Relaxed structures from a DFT study of the aqueous cleavage of the Si-O bond of Si(OH)3-OSiH3 (a cluster model of SiO2) by H2F3⁻; 3 further explicit waters

They can include metastable forms and fragments. Learned potentials proposed many of the starting structures.

The reactants' complex (3 F, 14 H, 7 O and 2 Si atoms, charge -1, singlet), relaxed in B3LYP-D4 in a continuum of water:
26
pbc="F F F"
O 1.526 0.759 0.952
Si 1.299 0.079 -0.511
O 1.414 -1.546 -0.489
O -0.16 0.546 -1.121
O 2.472 0.654 -1.475
Si 2.861 1.475 -2.847
F -2.504 -1.927 0.61
F -1.994 -1.325 -1.56
F 0.116 -0.288 2.874
O -0.004 -2.627 1.519
O -1.844 2.068 0.392
O -2.111 0.119 2.077
H 1.004 0.395 1.72
H 0.909 -2.023 0.228
H -0.809 -0.156 -1.371
H 4.208 1.035 -3.278
H 1.873 1.188 -3.915
H 2.879 2.931 -2.57
H -2.244 -1.614 -0.573
H -1.121 -0.049 2.469
H 0.099 -1.873 2.145
H -0.925 -2.527 1.196
H -1.39 2.832 0.78
H -1.181 1.64 -0.205
H -2.327 -0.684 1.502
H -2.043 0.919 1.448

The products' complex (3 F, 14 H, 7 O and 2 Si atoms, charge -1, singlet), relaxed in B3LYP-D4 in a continuum of water:
26
pbc="F F F"
O -0.464 -2.923 -1.206
Si -1.418 -1.622 -1.097
O -2.233 -1.465 0.292
O -0.593 -0.263 -1.481
O -0.551 1.664 0.437
Si -1.256 3.167 0.399
F -1.03 -0.155 2.127
F -2.529 -1.86 -2.239
F 1.307 -3.044 0.615
O 2.186 0.915 0.425
O 1.307 -1.056 1.908
O 2.123 -0.358 -2.022
H 0.258 -3.012 -0.51
H -1.802 -0.976 1.057
H -0.618 0.507 -0.856
H -0.876 3.952 1.599
H -0.751 3.831 -0.823
H -2.735 3.053 0.342
H 1.141 -0.364 -1.966
H 1.302 -1.987 1.303
H 1.309 1.353 0.385
H 2.288 0.512 -0.471
H 0.348 -0.743 2.049
H -0.771 1.018 1.185
H 2.329 0.178 -2.802
H 1.731 -0.324 1.349

An intermediate (3 F, 14 H, 7 O and 2 Si atoms, charge -1, singlet), relaxed in B3LYP-D4 in a continuum of water:
26
pbc="F F F"
O -1.597 -0.868 -2.673
Si -0.494 -0.01 -1.742
O 1.148 -0.394 -1.761
O -1.018 1.298 -0.805
O -0.756 -1.1 -0.4
Si -2.127 -1.904 0.021
F -0.232 1.091 -3.085
F 0.01 -0.144 3.258
F 2.066 2.615 1.297
O -0.211 1.991 1.649
O 2.885 0.155 0.33
O 1.056 -1.372 1.535
H -1.749 -0.485 -3.548
H 1.609 0.037 -2.497
H -1.007 2.136 -1.291
H -2.329 -3.132 -0.789
H -3.334 -1.048 -0.099
H -1.974 -2.31 1.441
H 1.837 -0.837 1.217
H 1.061 2.35 1.461
H -0.548 1.656 0.772
H -0.215 1.222 2.268
H 2.312 0.032 -0.462
H 2.687 1.062 0.645
H 0.409 -1.308 0.775
H 0.508 -0.731 2.483

An intermediate (3 F, 14 H, 7 O and 2 Si atoms, charge -1, singlet), relaxed in B3LYP-D4 in a continuum of water:
26
pbc="F F F"
O -1.246 -0.679 -2.551
Si -0.179 0.203 -1.63
O 1.45 -0.187 -1.603
O -0.739 1.304 -0.526
O -0.412 -1.207 -0.366
Si -1.59 -2.412 -0.393
F 0.042 1.398 -2.814
F -0.797 -0.059 3.317
F -2.132 0.684 1.62
O 1.088 2.89 0.804
O 2.754 0.664 0.761
O 0.967 -1.148 1.701
H -1.495 -0.279 -3.397
H 1.961 0.312 -2.259
H -1.231 0.981 0.269
H -1.449 -3.089 0.917
H -1.325 -3.377 -1.48
H -2.939 -1.827 -0.511
H 1.673 -0.476 1.513
H -1.484 0.319 2.475
H 1.375 3.631 0.248
H 0.413 2.411 0.266
H 2.272 1.52 0.851
H 2.453 0.339 -0.114
H 0.197 -1.174 0.515
H 0.376 -0.743 2.387

An intermediate (3 F, 14 H, 7 O and 2 Si atoms, charge -1, singlet), relaxed in B3LYP-D4 in a continuum of water:
26
pbc="F F F"
O 0.323 -1.002 0.017
Si 0.068 0.375 -1.182
O -0.468 -0.779 -2.263
O -0.997 1.085 -0.099
O 1.681 0.709 -1.026
Si 2.723 1.844 -1.604
F -0.171 1.64 -2.321
F -0.369 0.197 3.77
F -1.557 -2.303 0.991
O -2.612 -2.488 -1.45
O -2.02 -0.069 2.105
O 1.71 -0.368 2.159
H -0.465 -1.561 0.372
H -0.725 -0.409 -3.121
H -1.39 1.913 -0.413
H 2.285 3.213 -1.234
H 2.851 1.753 -3.079
H 4.044 1.576 -0.987
H 1.018 -0.113 2.815
H -1.934 -1.012 1.755
H -1.922 -1.93 -1.861
H -2.329 -2.498 -0.504
H -1.699 0.468 1.332
H -1.152 0.074 3.009
H 0.884 -0.755 0.818
H 2.224 0.44 2.003
